Relaxed crystal structures

Na8Si7O18 (R-3m), relaxed in r2SCAN:
{"group": "R-3m", "cell": {"a": 9.896, "c": 12.995}, "sites": [["Na", "6c", 0, 0, 0.2349], ["Na", "9d", 0.5, 0, 0.5], ["Na", "9e", 0.5, 0, 0], ["Si", "3a", 0, 0, 0], ["Si", "18h", 0.1557, 0.8443, 0.5724], ["O", "18g", 0.2655, 0, 0.5], ["O", "18h", 0.0834, 0.9166, 0.0854], ["O", "18h", 0.1105, 0.8895, 0.6775]]}

Na6Ti2O7 (P2/c), relaxed in r2SCAN:
{"group": "P2/c", "cell": {"a": 8.839, "b": 5.225, "c": 10.256, "beta": 117.26}, "sites": [["Na", "4g", 0.0662, 0.1972, 0.1534], ["Na", "4g", 0.336, 0.2306, 0.6207], ["Na", "4g", 0.428, 0.2269, 0.3637], ["Ti", "4g", 0.2124, 0.3052, 0.8954], ["O", "2e", 0, 0.8303, 0.25], ["O", "4g", 0.1907, 0.3544, 0.3871], ["O", "4g", 0.2742, 0.2129, 0.084], ["O", "4g", 0.3887, 0.2305, 0.8596]]}

NaAgGa2O4 (P21), no spin, relaxed in r2SCAN:
{"group": "P2_1", "cell": {"a": 7.153, "b": 5.345, "c": 5.591, "beta": 89.37}, "sites": [["Na", "2a", 0.1276, 0.488, 0.4316], ["Ag", "2a", 0.3997, 0.4748, 0.9543], ["Ga", "2a", 0.1212, 0.0021, 0.0624], ["Ga", "2a", 0.3715, -0.0043, 0.5521], ["O", "2a", 0.1606, 0.9197, 0.3782], ["O", "2a", 0.3178, 0.9059, 0.8662], ["O", "2a", 0.0923, 0.3454, 0.042], ["O", "2a", 0.4117, 0.3364, 0.5383]]}
